Relaxed structures: amorphous Fe59B29Ge12

A learned potential made each cell by melting and quenching, and DFT then relaxed it at 0 K.

A cell of the glass, with its volume free (B28Fe58Ge12), relaxed in r2SCAN:
98
Lattice="10.0646 0 0 0 10.0646 0 0 0 10.0646" pbc="T T T"
Ge 9.562 7.716 0.054
Fe 7.323 3.193 0.172
Fe 4.584 3.127 0.311
Ge 9.003 4.968 0.307
Fe 6.058 5.218 0.387
Fe 3.772 8.412 0.374
Fe 7.667 9.369 0.396
B 8.258 1.235 0.71
Fe 1.849 1.725 0.693
Fe 3.444 6.02 0.705
B 2.015 9.639 0.84
Fe 6.152 1.33 1.022
B 1.469 5.582 1.125
Fe 7.564 7.044 1.333
B 5.212 6.997 1.377
Fe 3.801 0.483 1.493
Ge 2.747 3.776 1.535
Fe 1.575 7.738 1.577
Fe 0.41 3.902 1.817
B 5.935 3.531 1.878
Fe 5.745 8.964 1.867
Ge 9.843 1.509 2.199
Fe 9.351 8.982 2.168
Fe 9.961 6.221 2.377
Fe 7.356 5.022 2.603
Fe 4.784 5.294 2.585
B 7.475 8.534 2.838
B 5.478 0.628 2.939
B 6.354 2.195 2.929
Fe 4.271 2.45 2.883
B 6.164 7.158 2.939
Fe 1.549 9.944 2.864
Fe 7.638 0.522 3
Fe 2.321 5.497 3.08
Fe 3.866 7.831 3.052
Fe 1.706 2.501 3.617
B 1.841 7.364 3.608
B 0.28 8.031 3.596
B 9.103 4.873 3.745
B 0.684 4.455 3.793
Ge 8.123 2.879 3.892
Fe 8.193 6.907 3.916
Fe 3.69 0.302 4.056
Fe 5.748 3.789 4.272
B 3.891 4.73 4.376
Fe 6.06 8.897 4.373
Fe 5.665 6.284 4.732
Fe 9.842 1.234 4.827
Fe 5.868 1.362 4.885
Fe 0.385 6.287 4.886
Fe 9.008 8.964 4.945
B 1.847 0.965 5.046
Fe 1.766 8.892 5.006
B 7.831 0.637 5.113
Fe 3.151 6.711 5.142
Fe 2.051 4.474 5.301
B 3.873 8.648 5.321
Fe 3.602 2.629 5.443
Fe 9.725 3.739 5.516
Ge 7.283 4.765 5.984
B 4.999 9.795 5.984
Ge 7.349 7.511 6.147
B 5.657 3.029 6.181
Fe 7.699 2.349 6.376
Fe 4.452 4.701 6.415
Fe 3.188 0.465 6.503
B 8.811 0.558 6.676
Fe 1.356 2.398 6.676
Fe 6.913 9.795 6.687
Ge 0.432 7.793 6.78
Fe 0.736 0.089 7.005
B 0.809 4.499 7.1
Ge 4.731 7.018 7.091
B 2.584 3.957 7.215
Fe 5.32 1.423 7.337
Fe 2.245 5.988 7.32
Fe 2.746 8.384 7.277
B 9.633 1.685 7.807
Fe 8.932 3.862 7.926
Fe 8.652 8.747 8.042
Fe 6.224 3.751 8.115
Fe 4.826 9.259 8.107
Fe 9.972 6.024 8.292
Fe 3.267 2.362 8.371
Ge 7.471 5.99 8.457
Fe 7.71 1.257 8.645
B 1.156 1.617 8.646
B 6.768 9.346 8.652
Ge 4.11 4.879 8.778
Fe 2.55 0.099 9.022
B 5.839 2.088 9.163
Fe 1.511 4.11 9.205
Ge 1.953 7.225 9.31
B 4.547 0.911 9.425
Fe 5.943 7.593 9.577
Fe 0.031 0.131 9.778
Fe 9.711 2.534 9.905
B 5.557 9.644 10.003

A cell of the glass, with its volume free (B30Fe60Ge12), relaxed in r2SCAN:
102
Lattice="10.1755 0 0 0 10.1755 0 0 0 10.1755" pbc="T T T"
Fe 8.992 0.552 0.145
Fe 5.194 1.105 0.097
B 3.005 9.175 0.72
Ge 9.068 4.039 0.845
B 5.183 5.877 0.782
Fe 7.334 5.915 0.844
Fe 6.499 8.923 0.938
Fe 1.414 0.16 0.977
B 2.446 3.566 0.971
Fe 0.709 2.405 1.09
Fe 9.814 6.335 1.14
B 7.007 0.915 1.169
B 9.902 9.205 1.364
B 4.546 9.48 1.377
Fe 1.387 7.951 1.538
Fe 3.821 7.287 1.625
Fe 3.467 1.745 1.816
B 6.146 4.707 1.804
Fe 4.151 4.317 1.867
Ge 1.844 5.541 1.909
Fe 6.053 2.71 1.982
B 10.01 0.77 2.212
Fe 8.526 2.244 2.268
Ge 8.009 7.561 2.348
Fe 8.203 9.959 2.397
B 1.557 1.121 2.707
Fe 5.791 6.541 2.719
Fe 5.504 0.485 2.772
B 5.137 8.601 2.862
Fe 3.071 9.589 2.897
Fe 10.089 4.375 3.053
Fe 2.167 3.393 3.153
B 0.282 2.294 3.318
Fe 7.763 5.094 3.402
Fe 0.618 9.336 3.414
B 5.626 4.414 3.453
Fe 9.974 6.919 3.643
Fe 3.599 5.392 3.882
Ge 2.229 7.495 3.892
B 8.803 8.768 3.962
Ge 7.048 1.762 4.073
Fe 4.402 2.829 4.092
B 3.836 0.828 4.176
Fe 9.341 0.747 4.382
B 4.825 9.527 4.416
Fe 1.781 1.355 4.642
Fe 4.676 7.52 4.624
B 5.921 5.661 4.663
Fe 6.972 9.566 4.69
B 0.822 3.235 4.796
Fe 8.907 3.202 4.844
Fe 1.36 5.332 4.923
Fe 7.417 7.288 4.862
Fe 6.424 3.64 5.376
Fe 5.36 0.994 5.671
B 3.452 1.67 5.722
B 0.592 0.167 5.801
B 7.286 5.456 5.832
Fe 9.346 8.771 5.848
Fe 3.15 9.687 5.81
Fe 2.578 3.465 5.95
Ge 9.434 6.146 5.915
B 0.127 1.889 5.951
Fe 4.34 5.071 6.063
B 5.844 6.554 6.221
B 4.663 2.934 6.295
Fe 7.817 1.046 6.366
Ge 3.288 7.285 6.567
B 7.595 9.137 6.69
Fe 0.299 3.913 6.784
Fe 5.517 8.705 6.754
Ge 1.191 8.679 7.099
Ge 8.154 3.426 7.183
Fe 1.713 1.403 7.263
Fe 7.511 7.111 7.411
Fe 6.275 4.852 7.581
Fe 2.278 5.422 7.721
Fe 9.66 0.311 7.768
Ge 4.337 0.648 7.911
Fe 6.102 2.257 7.866
B 1.83 3.382 8.041
B 8.777 8.71 8.007
Fe 3.974 3.607 8.154
B 8.148 1.508 8.435
Fe 4.76 6.582 8.44
Ge 10.161 6.473 8.608
Fe 7.032 9.923 8.64
Fe 9.975 2.62 8.839
Fe 2.412 9.866 8.927
Fe 8.33 4.981 9.008
B 6.276 7.935 9.071
B 6.653 6.214 9.169
B 0.785 0.875 9.341
Ge 2.559 7.431 9.503
Fe 0.303 8.772 9.514
Fe 4.608 8.952 9.499
Fe 2.554 2.179 9.618
Fe 1.056 4.478 9.695
Fe 8.255 7.764 9.769
Fe 5.737 4.186 9.859
Fe 7.418 2.493 10.032
Fe 3.376 5.16 9.978

A cell of the glass, with its volume free (B28Fe58Ge12), relaxed in r2SCAN:
98
Lattice="10.0557 0 0 0 10.0557 0 0 0 10.0557" pbc="T T T"
B 6.745 8.472 0.147
B 9.707 7.306 0.184
B 7.217 5.173 0.347
Ge 1.625 5.318 0.272
B 8.475 8.788 0.381
Fe 6.975 0.573 0.606
Fe 4.753 1.673 0.601
Fe 0.376 3.264 0.747
Fe 7.61 3.128 0.782
Fe 5.616 6.893 0.988
Fe 4.77 9.231 1.013
Ge 2.239 9.414 1.116
Fe 8.024 6.796 1.232
B 4.185 5.338 1.252
Fe 2.899 6.988 1.347
B 8.954 0.103 1.406
B 9.065 1.835 1.381
B 4.45 3.662 1.398
Ge 2.595 2.535 1.779
B 8.357 4.755 1.822
Fe 9.995 8.455 1.9
Fe 0.672 0.967 2.138
Fe 6.171 4.897 2.17
Fe 0.141 6.041 2.183
Fe 7.353 8.908 2.186
B 5.78 0.473 2.406
Fe 7.704 1.33 2.823
Fe 5.538 2.556 2.776
B 1.581 7.676 2.795
Fe 3.623 0.529 2.91
B 6.71 6.971 2.919
Fe 9.437 3.237 2.983
B 7.459 3.492 2.996
B 3.278 8.282 3.041
Fe 4.571 6.544 3.106
B 8.529 7.464 3.067
Fe 3.557 4.394 3.211
Fe 5.391 8.675 3.322
Fe 8.028 5.506 3.813
Fe 1.529 9.543 3.821
B 9.842 1.431 3.923
Fe 9.039 9.553 3.958
Fe 1.717 2.286 4.104
Ge 0.909 4.739 4.053
B 7.032 9.819 4.119
Fe 2.489 6.651 4.339
Fe 0.028 7.276 4.341
Fe 5.457 0.912 4.574
Fe 6.18 4.014 4.669
Fe 7.379 7.778 4.801
Fe 8.082 2.186 4.922
Ge 4.055 2.801 4.959
Fe 3.875 8.601 5.076
B 5.892 9.06 5.264
Ge 4.634 5.824 5.403
B 8.71 6.515 5.72
Fe 0.134 0.562 5.785
Fe 2.981 0.729 5.762
Fe 9.112 4.444 5.83
Fe 2.453 4.432 5.858
Ge 1.622 8.436 5.997
Fe 7.44 0.012 6.331
B 7.319 3.568 6.338
Fe 6.871 5.662 6.332
Fe 0.907 6.101 6.377
B 5.039 9.983 6.437
Ge 1.033 2.569 6.457
Fe 5.863 2.07 6.64
Fe 9.403 8.415 6.59
Fe 3.233 6.876 7
B 7.552 7.628 6.954
Fe 5.471 7.892 7.156
B 3.636 9.228 7.167
Fe 8.731 2.202 7.273
Fe 4.266 4.113 7.403
Fe 1.632 0.051 7.73
B 9.323 0.165 7.681
B 2.422 5.204 7.936
B 5.467 5.643 7.862
Ge 9.055 6.244 7.869
Fe 0.575 4.241 8.09
Ge 3.785 1.733 8.187
Fe 7.51 4.274 8.288
Fe 7.78 9.076 8.479
Fe 5.372 9.989 8.581
Fe 1.21 7.113 8.665
Ge 6.731 1.99 8.831
Fe 6.822 6.64 8.883
Fe 3.213 8.575 9.03
Ge 1.287 1.997 9.071
B 9.104 3.204 9.156
Fe 3.97 6.213 9.234
B 5.268 8.018 9.31
Fe 9.068 1.168 9.506
Fe 0.286 9.21 9.489
Fe 3.126 3.632 9.554
Fe 5.479 4.351 9.752
Fe 9.25 5.226 9.936

A cell of the glass, with its volume free (B30Fe60Ge12), relaxed in r2SCAN:
102
Lattice="10.2088 0 0 0 10.2088 0 0 0 10.2088" pbc="T T T"
Fe 4.178 7.509 0.237
Ge 6.75 7.749 0.214
Fe 0.771 8.86 0.41
B 7.518 1.239 0.481
Fe 5.553 2.117 0.506
Fe 9.609 1.029 0.737
Fe 1.643 4.703 0.738
Fe 1.972 0.779 0.77
Fe 9.494 3.901 0.811
B 0.479 6.741 0.927
B 2.775 8.944 0.907
Ge 6.953 4.418 1.113
Fe 4.478 4.512 1.075
B 2.136 7.397 1.115
Fe 8.62 6.391 1.213
Fe 8.659 8.979 1.156
B 0.97 2.595 1.278
Fe 4.205 0.046 1.382
B 3.268 6.098 1.406
Fe 6.626 10.175 1.744
Fe 7.658 2.307 2.13
Fe 3.061 2.62 2.085
B 0.225 9.742 2.151
B 10.199 5.628 2.315
B 9.679 2.456 2.357
Ge 5.235 8.323 2.436
B 2.884 4.783 2.534
Fe 1.718 6.367 2.738
Fe 1.994 8.889 2.847
Fe 5.248 1.795 2.913
Fe 1.08 1.273 3.075
Fe 0.959 3.852 3.062
Fe 8.659 4.483 3.096
Fe 9.681 7.785 3.133
Fe 8.872 0.4 3.196
Fe 4.38 6.286 3.245
Ge 7.336 6.633 3.252
Ge 3.493 0.313 3.645
B 6.88 0.86 3.633
Ge 4.624 3.967 3.645
B 0.354 9.656 3.929
Fe 7.193 9.005 3.961
Fe 9.292 2.527 4.362
Ge 6.899 3.003 4.421
Fe 3.109 2.391 4.644
B 1.086 2.382 4.737
Ge 2.687 7.43 4.681
Fe 2.5 4.814 4.773
Fe 0.219 5.965 4.766
Fe 6.17 5.316 4.884
B 9.029 9.304 4.888
B 0.32 3.884 5.236
Fe 5.244 1.179 5.437
Fe 8.378 7.251 5.521
Fe 0.563 8.346 5.467
Fe 7.812 0.833 5.561
Fe 8.483 4.566 5.594
Ge 5.852 7.77 5.571
Fe 0.048 0.691 5.681
Fe 2.385 0.222 5.962
Fe 4.184 6.213 6.175
Fe 4.639 3.813 6.325
B 1.082 4.82 6.421
Fe 1.67 2.812 6.575
B 3.637 1.904 6.658
Fe 1.813 6.678 6.831
Fe 6.862 2.804 6.853
B 2.806 4.744 6.923
Fe 9.499 2.717 7.114
Fe 6.757 5.619 7.129
Fe 8.696 9.242 7.136
B 9.997 7.52 7.167
Ge 6.257 10.054 7.171
B 4.029 0.298 7.362
Fe 9.664 5.605 7.512
B 0.63 1.17 7.619
B 8.269 7.085 7.569
B 8.183 1.175 7.671
B 8.145 4.166 7.705
Fe 0.857 9.24 7.745
B 3.252 3.303 7.865
Ge 3.869 7.735 7.991
Fe 6.449 7.817 8.065
Fe 2.523 1.349 8.323
Fe 5.025 1.888 8.271
Fe 1.373 4.512 8.497
Fe 3.662 5.402 8.821
Ge 5.756 4.124 8.911
B 9.461 4.068 8.899
Fe 1.522 6.908 9.191
Fe 2.863 9.474 9.15
B 0.841 0.403 9.276
Fe 7.934 2.608 9.257
Fe 7.881 5.552 9.269
Fe 9.265 7.66 9.262
B 9.577 9.715 9.3
Fe 7.624 10.112 9.288
Fe 0.569 2.492 9.375
Fe 5.205 9.708 9.393
B 10.059 5.615 9.747
B 3.875 1.114 9.927
Fe 3.19 3.068 9.906
